Relaxed structures: P-4m2 Ga2AsP(100) [zincblende (110)] on Cmcm AgCuS(010)

3 cells of Ga2AsP(100) on 2 of AgCuS(010), with [010] along [100]; the film is strained by +0.5% and −2.8% in the plane and +1.0% along its normal. The learned potential PET-MAD placed the film on the substrate, for up to three pairs of terminations. DFT then relaxed up to 6 Å on each side of the interface, with the rest of the substrate held and the rest of the film rigid, and the same atoms of each slab alone.

The interface (28 Ag, 18 As, 28 Cu, 36 Ga, 18 P and 28 S atoms), relaxed in r2SCAN+rVV10:
156
Lattice="3.9339 0 0 0 16.2248 0 0 0 60.48" pbc="T T F"
S 0.013 6.081 7.068
S 0.013 14.194 7.068
Cu 1.98 6.078 8.125
Cu 1.98 14.19 8.125
Ag 0.013 4.114 8.488
Ag 0.008 8.044 8.492
Ag 0.013 12.227 8.488
Ag 0.008 16.156 8.492
Cu 1.973 2.011 9.019
Cu 1.973 10.123 9.019
S 0.005 2.028 9.774
S 0.005 10.14 9.774
S 1.974 6.084 10.469
S 1.974 14.197 10.469
Cu 0.008 6.078 11.549
Cu 0.008 14.19 11.549
Ag 1.974 4.082 11.871
Ag 1.966 8.078 11.885
Ag 1.974 12.194 11.871
Ag 1.966 16.191 11.885
Cu 3.933 2.024 12.097
Cu 3.933 10.136 12.097
S 1.967 2.028 13.19
S 1.967 10.14 13.19
S 0 6.084 13.827
S 0 14.197 13.827
Cu 1.967 6.084 14.912
Cu 1.967 14.197 14.912
Ag 0 0 15.188
Ag 0 4.056 15.188
Ag 0 8.112 15.188
Ag 0 12.169 15.188
Cu 1.967 2.028 15.464
Cu 1.967 10.14 15.464
S 0 2.028 16.549
S 0 10.14 16.549
S 1.967 6.084 17.186
S 1.967 14.197 17.186
Cu 0 6.084 18.271
Cu 0 14.197 18.271
Ag 1.967 0 18.547
Ag 1.967 4.056 18.547
Ag 1.967 8.112 18.547
Ag 1.967 12.169 18.547
Cu 0 2.028 18.823
Cu 0 10.14 18.823
S 1.967 2.028 19.908
S 1.967 10.14 19.908
S 0 6.084 20.545
S 0 14.197 20.545
Cu 1.967 6.084 21.63
Cu 1.967 14.197 21.63
Ag 0 0 21.906
Ag 0 4.056 21.906
Ag 0 8.112 21.906
Ag 0 12.169 21.906
Cu 1.967 2.028 22.182
Cu 1.967 10.14 22.182
S 0 2.028 23.267
S 0 10.14 23.267
S 1.967 6.084 23.904
S 1.967 14.197 23.904
Cu 0.042 14.176 24.927
Ag 2.036 8.148 25.116
Ag 2.028 4.055 25.19
Cu 0.021 6.143 25.207
Ag 1.92 12.115 25.268
Cu 0.037 10.123 25.547
Ag 1.994 16.156 25.522
Cu 0.128 2.03 25.565
S 2.01 10.025 26.601
S 2.095 2.151 26.666
Cu 1.924 6.197 27.023
S 3.352 13.958 27.081
S 3.888 6.235 27.9
Cu 1.397 13.209 27.868
Ag 0.109 16.088 27.905
Ag 0.552 3.831 28.256
Cu 2.573 10.92 28.555
S 0.574 11.597 29.357
Ag 3.129 8.009 29.507
S 0.508 1.515 29.607
Ag 3.226 13.74 29.787
Cu 2.48 2.597 29.906
P 2.501 4.297 31.31
P 2.67 9.438 31.429
Ga 0.534 0.196 31.542
Ga 0.699 10.752 31.498
P 2.512 15.15 31.529
Ga 0.534 5.447 31.759
Ga 2.548 3.064 33.432
As 0.621 12.358 33.361
Ga 2.577 13.8 33.428
As 0.586 1.665 33.457
As 0.624 7.008 33.541
Ga 2.6 8.398 33.503
Ga 0.601 0.205 35.421
P 2.573 4.298 35.447
P 2.571 9.722 35.45
Ga 0.604 11.041 35.402
P 2.571 15.099 35.425
Ga 0.608 5.576 35.486
As 0.605 1.597 37.414
Ga 2.572 2.996 37.412
As 0.605 7.005 37.414
Ga 2.572 8.405 37.412
As 0.605 12.414 37.414
Ga 2.572 13.813 37.412
Ga 0.608 0.208 39.391
P 2.574 4.302 39.388
Ga 0.608 5.616 39.391
P 2.574 9.71 39.388
Ga 0.608 11.024 39.391
P 2.574 15.118 39.388
As 0.605 1.597 41.367
Ga 2.572 2.996 41.365
As 0.605 7.005 41.367
Ga 2.572 8.405 41.365
As 0.605 12.414 41.367
Ga 2.572 13.813 41.365
Ga 0.608 0.208 43.343
P 2.574 4.302 43.341
Ga 0.608 5.616 43.343
P 2.574 9.71 43.341
Ga 0.608 11.024 43.343
P 2.574 15.118 43.341
As 0.605 1.597 45.319
Ga 2.572 2.996 45.318
As 0.605 7.005 45.319
Ga 2.572 8.405 45.318
As 0.605 12.414 45.319
Ga 2.572 13.813 45.318
Ga 0.608 0.208 47.296
P 2.574 4.302 47.293
Ga 0.608 5.616 47.296
P 2.574 9.71 47.293
Ga 0.608 11.024 47.296
P 2.574 15.118 47.293
Ga 2.573 2.977 49.238
Ga 2.573 8.385 49.238
Ga 2.573 13.794 49.238
As 0.605 1.565 49.302
As 0.605 6.973 49.302
As 0.605 12.382 49.302
P 2.571 4.297 51.205
P 2.571 9.706 51.205
P 2.571 15.114 51.205
Ga 0.606 0.206 51.358
Ga 0.606 5.615 51.358
Ga 0.606 11.023 51.358
Ga 2.567 2.576 52.778
Ga 2.567 7.984 52.778
Ga 2.567 13.392 52.778
As 0.599 1.408 53.512
As 0.599 6.816 53.512
As 0.599 12.224 53.512

The strained slab of P-4m2 Ga2AsP(100) [zincblende (110)] alone (18 As, 36 Ga and 18 P atoms), relaxed in r2SCAN+rVV10:
72
Lattice="3.9339 0 0 0 16.2248 0 0 0 35.84" pbc="T T F"
P 2.562 4.094 6.81
P 2.561 9.502 6.81
P 2.561 14.911 6.81
Ga 0.595 5.219 7.356
Ga 0.594 10.627 7.356
Ga 0.594 16.035 7.356
Ga 2.562 3 8.914
Ga 2.562 8.408 8.915
Ga 2.562 13.817 8.915
As 0.595 1.587 8.967
As 0.595 6.995 8.967
As 0.595 12.403 8.967
P 2.562 4.268 10.936
P 2.562 9.677 10.936
P 2.562 15.085 10.936
Ga 0.595 0.174 10.955
Ga 0.595 5.582 10.955
Ga 0.595 10.99 10.955
As 0.594 1.579 12.922
Ga 2.562 2.978 12.92
As 0.594 6.987 12.922
Ga 2.562 8.386 12.92
As 0.594 12.395 12.922
Ga 2.562 13.794 12.92
Ga 0.598 0.189 14.899
P 2.564 4.283 14.896
Ga 0.598 5.597 14.899
P 2.564 9.691 14.896
Ga 0.598 11.006 14.899
P 2.564 15.1 14.896
As 0.594 1.579 16.874
Ga 2.562 2.978 16.873
As 0.594 6.987 16.874
Ga 2.562 8.386 16.873
As 0.594 12.395 16.874
Ga 2.562 13.794 16.873
P 2.564 4.283 18.849
P 2.564 9.691 18.849
P 2.564 15.1 18.849
Ga 0.598 0.189 18.851
Ga 0.598 5.597 18.851
Ga 0.598 11.006 18.851
As 0.594 1.579 20.827
Ga 2.562 2.978 20.826
As 0.594 6.987 20.827
Ga 2.562 8.386 20.826
As 0.594 12.395 20.827
Ga 2.562 13.794 20.826
Ga 0.598 0.189 22.804
P 2.564 4.283 22.801
Ga 0.598 5.597 22.804
P 2.564 9.691 22.801
Ga 0.598 11.006 22.804
P 2.564 15.1 22.801
Ga 2.563 2.958 24.746
Ga 2.563 8.367 24.746
Ga 2.563 13.775 24.746
As 0.595 1.547 24.809
As 0.595 6.955 24.809
As 0.595 12.363 24.809
P 2.561 4.279 26.712
P 2.561 9.687 26.712
P 2.561 15.095 26.712
Ga 0.596 0.188 26.866
Ga 0.596 5.596 26.866
Ga 0.596 11.005 26.866
Ga 2.556 2.557 28.285
Ga 2.556 7.965 28.285
Ga 2.556 13.374 28.285
As 0.589 1.389 29.02
As 0.589 6.797 29.02
As 0.589 12.206 29.02

The interface (28 Ag, 18 As, 28 Cu, 36 Ga, 18 P and 28 S atoms), relaxed in r2SCAN+rVV10:
156
Lattice="3.9339 0 0 0 16.2248 0 0 0 60.48" pbc="T T F"
S 0.013 6.081 7.14
S 0.013 14.194 7.14
Cu 1.98 6.078 8.197
Cu 1.98 14.19 8.197
Ag 0.013 4.114 8.56
Ag 0.008 8.044 8.564
Ag 0.013 12.227 8.56
Ag 0.008 16.156 8.564
Cu 1.973 2.011 9.091
Cu 1.973 10.123 9.091
S 0.005 2.028 9.846
S 0.005 10.14 9.846
S 1.974 6.084 10.541
S 1.974 14.197 10.541
Cu 0.008 6.078 11.621
Cu 0.008 14.19 11.621
Ag 1.974 4.082 11.943
Ag 1.974 12.194 11.943
Ag 1.966 8.078 11.957
Ag 1.966 16.191 11.957
Cu 3.933 2.024 12.169
Cu 3.933 10.136 12.169
S 1.967 2.028 13.262
S 1.967 10.14 13.262
S 0 6.084 13.898
S 0 14.197 13.898
Cu 1.967 6.084 14.984
Cu 1.967 14.197 14.984
Ag 0 0 15.26
Ag 0 4.056 15.26
Ag 0 8.112 15.26
Ag 0 12.169 15.26
Cu 1.967 2.028 15.536
Cu 1.967 10.14 15.536
S 0 2.028 16.621
S 0 10.14 16.621
S 1.967 6.084 17.258
S 1.967 14.197 17.258
Cu 0 6.084 18.343
Cu 0 14.197 18.343
Ag 1.967 0 18.619
Ag 1.967 4.056 18.619
Ag 1.967 8.112 18.619
Ag 1.967 12.169 18.619
Cu 0 2.028 18.895
Cu 0 10.14 18.895
S 1.967 2.028 19.98
S 1.967 10.14 19.98
S 0 6.084 20.617
S 0 14.197 20.617
Cu 1.967 6.084 21.702
Cu 1.967 14.197 21.702
Ag 0 0 21.978
Ag 0 4.056 21.978
Ag 0 8.112 21.978
Ag 0 12.169 21.978
Cu 1.967 2.028 22.254
Cu 1.967 10.14 22.254
S 0 2.028 23.339
S 0 10.14 23.339
S 1.967 6.084 23.976
S 1.967 14.197 23.976
Cu 0 14.245 24.979
Ag 1.967 12.011 25.076
Cu 0 6.067 25.175
Ag 1.966 4.037 25.281
Ag 1.966 8.014 25.395
Ag 1.966 16.195 25.536
Cu 3.933 2.023 25.648
Cu 0 10.046 25.597
S 1.967 10.053 26.606
S 1.966 2.137 26.813
S 0 13.363 27.046
S 3.922 6.118 27.534
Ag 3.933 15.667 27.751
Cu 1.967 13.346 27.95
Cu 1.954 6.828 28.025
Ag 0 3.877 28.61
Cu 1.967 10.544 28.752
Cu 1.966 2.129 29.256
Ag 3.918 8.144 29.355
S 3.933 1.001 29.59
S 0 10.972 29.621
Ag 0 13.476 29.792
As 1.966 3.68 31.117
As 1.967 14.391 31.334
As 1.965 8.62 31.394
Ga 3.934 15.865 31.462
Ga 3.932 10.076 31.709
Ga 3.933 4.837 31.857
Ga 1.967 2.27 33.292
Ga 1.967 13.011 33.337
P 0 0.963 33.405
P 0 11.672 33.445
Ga 1.967 7.532 33.504
P 0 6.258 33.647
As 1.967 3.537 35.395
As 1.967 9.002 35.431
Ga 0 10.415 35.432
As 1.967 14.399 35.371
Ga 0 15.831 35.399
Ga 0 4.904 35.537
P 0.001 0.883 37.406
Ga 1.968 2.197 37.408
P 0.001 6.291 37.406
Ga 1.968 7.605 37.408
P 0.001 11.699 37.406
Ga 1.968 13.013 37.408
As 1.965 3.586 39.384
Ga 3.932 4.986 39.383
As 1.965 8.995 39.384
Ga 3.932 10.394 39.383
As 1.965 14.403 39.384
Ga 3.932 15.802 39.383
P 0.001 0.883 41.358
Ga 1.968 2.197 41.361
P 0.001 6.291 41.358
Ga 1.968 7.605 41.361
P 0.001 11.699 41.358
Ga 1.968 13.013 41.361
As 1.965 3.586 43.337
Ga 3.932 4.986 43.335
As 1.965 8.995 43.337
Ga 3.932 10.394 43.335
As 1.965 14.403 43.337
Ga 3.932 15.802 43.335
P 0.001 0.883 45.311
Ga 1.968 2.197 45.314
P 0.001 6.291 45.311
Ga 1.968 7.605 45.314
P 0.001 11.699 45.311
Ga 1.968 13.013 45.314
As 1.965 3.586 47.289
Ga 3.932 4.986 47.288
As 1.965 8.995 47.289
Ga 3.932 10.394 47.288
As 1.965 14.403 47.289
Ga 3.932 15.802 47.288
P 3.932 0.864 49.267
Ga 1.966 2.18 49.252
P 3.932 6.272 49.267
Ga 1.966 7.588 49.252
P 3.932 11.68 49.267
Ga 1.966 12.997 49.252
As 1.963 3.592 51.235
As 1.963 9 51.235
As 1.963 14.409 51.235
Ga 3.931 4.999 51.288
Ga 3.931 10.407 51.288
Ga 3.931 15.816 51.288
Ga 1.96 1.824 52.853
Ga 1.96 7.232 52.853
Ga 1.96 12.64 52.853
P 3.927 0.697 53.39
P 3.927 6.106 53.39
P 3.927 11.514 53.39

The strained slab of P-4m2 Ga2AsP(100) [zincblende (110)] alone (18 As, 36 Ga and 18 P atoms), relaxed in r2SCAN+rVV10:
72
Lattice="3.9339 0 0 0 16.2248 0 0 0 35.84" pbc="T T F"
As 1.967 3.414 6.808
As 1.968 8.822 6.808
As 1.968 14.23 6.809
Ga 0 4.579 7.556
Ga 0.001 9.987 7.556
Ga 0.001 15.395 7.556
Ga 1.97 2.213 8.965
Ga 1.969 7.621 8.966
Ga 1.97 13.029 8.966
P 0.003 0.892 9.118
P 0.002 6.3 9.119
P 0.003 11.708 9.119
As 1.97 3.568 11.022
As 1.97 8.977 11.022
As 1.97 14.385 11.022
Ga 0.003 4.983 11.092
Ga 0.003 10.392 11.092
Ga 0.003 15.8 11.092
P 0.004 0.894 13.036
Ga 1.972 2.208 13.039
P 0.004 6.302 13.036
Ga 1.972 7.616 13.039
P 0.004 11.71 13.036
Ga 1.972 13.024 13.039
As 1.968 3.597 15.014
Ga 0.002 4.997 15.013
As 1.968 9.006 15.014
Ga 0.002 10.405 15.013
As 1.968 14.414 15.014
Ga 0.002 15.813 15.013
P 0.004 0.894 16.989
Ga 1.972 2.208 16.991
P 0.004 6.302 16.989
Ga 1.972 7.616 16.991
P 0.004 11.71 16.989
Ga 1.972 13.024 16.991
As 1.968 3.597 18.967
Ga 0.002 4.997 18.966
As 1.968 9.006 18.967
Ga 0.002 10.405 18.966
As 1.968 14.414 18.967
Ga 0.002 15.813 18.966
P 0.004 0.894 20.941
Ga 1.972 2.208 20.944
P 0.004 6.302 20.941
Ga 1.972 7.616 20.944
P 0.004 11.71 20.941
Ga 1.972 13.024 20.944
As 1.968 3.597 22.92
Ga 0.002 4.997 22.918
As 1.968 9.006 22.92
Ga 0.002 10.405 22.918
As 1.968 14.414 22.92
Ga 0.002 15.813 22.918
P 0.002 0.874 24.897
Ga 1.97 2.191 24.883
P 0.002 6.283 24.897
Ga 1.97 7.599 24.883
P 0.002 11.691 24.897
Ga 1.97 13.008 24.883
As 1.967 3.603 26.865
Ga 0.001 5.01 26.918
As 1.967 9.011 26.865
Ga 0.001 10.418 26.918
As 1.967 14.419 26.865
Ga 0.001 15.826 26.918
Ga 1.964 1.834 28.483
Ga 1.964 7.243 28.483
Ga 1.964 12.651 28.483
P 3.931 0.708 29.021
P 3.931 6.116 29.021
P 3.931 11.525 29.021
